Relaxed structures: Sr2SnS3Se

One point defect at a time was put into Sr2SnS3Se: Se vacancy; Sn-on-Sr antisite (7-fold site). The perfect cell has 28 atoms. Its lattice was held, and the atoms relaxed.

Sr2SnS3Se (Ama2), relaxed in optB88-vdW (CP2K):
{"group": "Ama2", "cell": {"a": 10.079, "b": 10.585, "c": 7.497}, "sites": [["S", "4b", 0.25, 0.4389, 0.7177], ["S", "8c", 0.0543, 0.2675, 0.1366], ["Se", "4b", 0.25, 0.0566, 0.7788], ["Sn", "4b", 0.25, 0.2735, 0.9442], ["Sr", "4a", 0, 0, 0.998], ["Sr", "4b", 0.25, 0.1935, 0.4279]]}

A neutral Se vacancy in Sr2SnS3Se (Ama2), 28-atom cell, relaxed in HSE06 (our DFT code):
27
Lattice="0 0 7.4589 10.0528 0 0 0 10.6429 0" pbc="T T T"
Sr 5.032 0.049 -0.001
Sr 10.047 0.049 -0.001
S 0.626 2.782 0.953
S 4.4 2.782 0.953
S 5.604 7.873 0.99
S 9.475 7.873 0.99
S 2.513 10.012 1.598
S 7.54 0.681 1.68
Se 2.513 5.98 2.102
Se 7.54 4.683 2.18
Sr 2.513 2.135 3.128
Sn 2.513 8.235 3.245
Sr 7.54 8.595 3.18
Sn 7.54 2.415 3.344
Sr 0.032 5.326 3.83
Sr 4.995 5.326 3.83
S 0.623 8.279 4.725
S 4.403 8.279 4.725
S 5.599 2.464 4.771
S 9.48 2.464 4.771
S 2.513 4.605 5.402
S 7.54 6.037 5.425
Se 7.54 10.037 5.814
Sn 2.513 2.521 6.803
Sr 2.513 7.236 6.863
Sr 7.54 3.258 6.997
Sn 7.54 7.806 7.042

A neutral Se vacancy in Sr2SnS3Se (Ama2), 28-atom cell, relaxed in PBEsol (our DFT code):
27
Lattice="0 0 7.3524 9.9699 0 0 0 10.3617 0" pbc="T T T"
S 0.587 2.768 1.019
S 4.398 2.768 1.019
S 5.514 7.627 0.99
S 9.441 7.627 0.99
S 2.492 9.777 1.491
S 7.477 0.622 1.594
Se 2.492 5.76 2.039
Se 7.477 4.59 2.155
Sr 2.492 2.062 3.142
Sr 7.477 8.314 3.132
Sn 2.492 8.024 3.184
Sn 7.477 2.304 3.321
Sr 0.043 5.177 3.737
Sr 4.942 5.177 3.737
S 0.586 8.116 4.666
S 4.399 8.116 4.666
S 5.51 2.355 4.753
S 9.445 2.355 4.753
S 2.492 4.508 5.309
S 7.477 5.836 5.29
Se 7.477 9.81 5.705
Sn 2.492 2.478 6.778
Sr 2.492 7.107 6.771
Sr 7.477 3.152 6.914
Sn 7.477 7.575 6.949
Sr 0.01 0.068 7.288
Sr 4.975 0.068 7.288

A neutral Se vacancy in Sr2SnS3Se (Ama2), 28-atom cell, relaxed in r2SCAN (our DFT code):
27
Lattice="0 0 7.4678 10.0411 0 0 0 10.6001 0" pbc="T T T"
S 0.611 2.795 0.972
S 4.409 2.795 0.972
S 5.581 7.824 0.987
S 9.48 7.824 0.987
S 2.51 9.977 1.576
S 7.531 0.661 1.673
Se 2.51 5.945 2.103
Se 7.531 4.666 2.188
Sr 2.51 2.118 3.153
Sn 2.51 8.208 3.245
Sr 7.531 8.544 3.185
Sn 7.531 2.387 3.353
Sr 0.034 5.302 3.825
Sr 4.986 5.302 3.825
S 0.612 8.279 4.728
S 4.409 8.279 4.728
S 5.577 2.429 4.783
S 9.485 2.429 4.783
S 2.51 4.603 5.422
S 7.531 5.993 5.432
Se 7.531 9.995 5.813
Sn 2.51 2.523 6.834
Sr 2.51 7.233 6.887
Sr 7.531 3.238 7.018
Sn 7.531 7.763 7.055
Sr 0.003 0.058 7.431
Sr 5.018 0.058 7.431

A neutral Se vacancy in Sr2SnS3Se (Ama2), 28-atom cell, relaxed in optB88-vdW (CP2K):
27
Lattice="0 0 7.4972 10.0788 0 0 0 10.5851 0" pbc="T T T"
S 0.585 2.822 1.031
S 4.454 2.822 1.031
S 5.576 7.787 1.017
S 9.542 7.787 1.017
S 2.52 10.004 1.526
S 7.559 0.616 1.631
Se 2.52 5.925 2.088
Se 7.559 4.666 2.201
Sr 2.52 2.079 3.182
Sr 7.559 8.534 3.202
Sn 2.52 8.228 3.256
Sn 7.559 2.333 3.376
Sr 0.042 5.288 3.8
Sr 4.997 5.288 3.8
S 5.57 2.406 4.842
S 9.548 2.406 4.842
S 0.589 8.302 4.765
S 4.45 8.302 4.765
S 2.52 4.633 5.4
S 7.559 5.947 5.4
Se 7.559 9.986 5.838
Sn 2.52 2.544 6.882
Sr 2.52 7.225 6.904
Sr 7.559 3.266 7.045
Sn 7.559 7.705 7.092
Sr 0.003 0.067 7.445
Sr 5.036 0.067 7.445

A neutral Sn-on-Sr antisite (7-fold site) in Sr2SnS3Se (Ama2), 28-atom cell, relaxed in HSE06 (our DFT code):
28
Lattice="0 0 7.4589 10.0528 0 0 0 10.6429 0" pbc="T T T"
S 0.659 2.739 1.005
S 4.367 2.739 1.005
S 5.607 7.869 0.96
S 9.472 7.869 0.96
S 7.54 0.731 1.678
S 2.513 10.03 1.703
Se 2.513 6.021 2.101
Se 7.54 4.693 2.157
Sn 2.513 1.872 2.832
Sr 7.54 8.541 3.153
Sn 2.513 8.23 3.346
Sn 7.54 2.442 3.369
Sr 0.068 5.253 3.817
Sr 4.959 5.253 3.817
S 0.574 8.145 4.735
S 4.452 8.145 4.735
S 5.631 2.494 4.815
S 9.448 2.494 4.815
S 7.54 6.015 5.401
S 2.513 4.787 5.566
Se 2.513 0.596 5.75
Se 7.54 10.016 5.761
Sn 2.513 2.836 6.91
Sr 2.513 7.442 6.94
Sr 7.54 3.295 6.957
Sn 7.54 7.793 7.002
Sr 5.053 0.009 7.383
Sr 10.026 0.009 7.383

A neutral Sn-on-Sr antisite (7-fold site) in Sr2SnS3Se (Ama2), 28-atom cell, relaxed in PBEsol (our DFT code):
28
Lattice="0 0 7.3524 9.9699 0 0 0 10.3617 0" pbc="T T T"
S 0.596 2.734 1.036
S 4.389 2.734 1.036
S 5.519 7.605 0.976
S 9.435 7.605 0.976
S 7.477 0.655 1.599
S 2.492 9.842 1.664
Se 2.492 5.825 2.038
Se 7.477 4.606 2.095
Sn 2.492 1.905 2.916
Sr 7.477 8.256 3.126
Sn 7.477 2.345 3.318
Sn 2.492 8.035 3.304
Sr 0.069 5.103 3.704
Sr 4.916 5.103 3.704
S 5.535 2.369 4.746
S 9.42 2.369 4.746
S 0.528 7.963 4.686
S 4.457 7.963 4.686
S 7.477 5.81 5.265
S 2.492 4.688 5.421
Se 2.492 0.565 5.654
Se 7.477 9.791 5.673
Sr 7.477 3.157 6.849
Sr 2.492 7.288 6.832
Sn 2.492 2.807 6.873
Sn 7.477 7.555 6.919
Sr 5.006 0.013 7.279
Sr 9.949 0.013 7.279

A neutral Sn-on-Sr antisite (7-fold site) in Sr2SnS3Se (Ama2), 28-atom cell, relaxed in r2SCAN (our DFT code):
28
Lattice="0 0 7.4678 10.0411 0 0 0 10.6001 0" pbc="T T T"
S 0.641 2.755 1.016
S 4.38 2.755 1.016
S 5.584 7.817 0.958
S 9.477 7.817 0.958
S 7.531 0.704 1.682
S 2.51 10.017 1.708
Se 2.51 5.994 2.09
Se 7.531 4.677 2.158
Sn 2.51 1.885 2.857
Sr 7.531 8.478 3.165
Sn 2.51 8.203 3.349
Sn 7.531 2.419 3.38
Sr 0.074 5.22 3.803
Sr 4.946 5.22 3.803
S 0.558 8.128 4.733
S 4.462 8.128 4.733
S 5.611 2.459 4.824
S 9.451 2.459 4.824
S 7.531 5.969 5.406
S 2.51 4.788 5.576
Se 2.51 0.601 5.752
Se 7.531 9.975 5.762
Sn 2.51 2.843 6.934
Sr 7.531 3.271 6.974
Sr 2.51 7.439 6.95
Sn 7.531 7.749 7.014
Sr 5.051 0.015 7.384
Sr 10.01 0.015 7.384

A neutral Sn-on-Sr antisite (7-fold site) in Sr2SnS3Se (Ama2), 28-atom cell, relaxed in optB88-vdW (CP2K):
28
Lattice="0 0 7.4972 10.0788 0 0 0 10.5851 0" pbc="T T T"
S 0.576 2.81 1.034
S 4.464 2.81 1.034
S 5.581 7.775 0.995
S 9.538 7.775 0.995
S 7.559 0.652 1.644
S 2.52 10.021 1.667
Se 7.559 4.684 2.143
Se 2.52 5.948 2.079
Sn 2.52 1.89 3.028
Sr 7.559 8.485 3.187
Sn 7.559 2.376 3.38
Sn 2.52 8.203 3.351
Sr 0.062 5.216 3.764
Sr 4.978 5.216 3.764
S 5.604 2.435 4.844
S 9.515 2.435 4.844
S 0.538 8.127 4.766
S 4.501 8.127 4.766
S 7.559 5.931 5.369
S 2.52 4.787 5.514
Se 2.52 0.608 5.8
Se 7.559 9.975 5.798
Sn 2.52 2.908 7.028
Sr 7.559 3.28 6.985
Sr 2.52 7.399 6.964
Sn 7.559 7.694 7.053
Sr 5.068 0.021 7.428
Sr 10.05 0.021 7.428
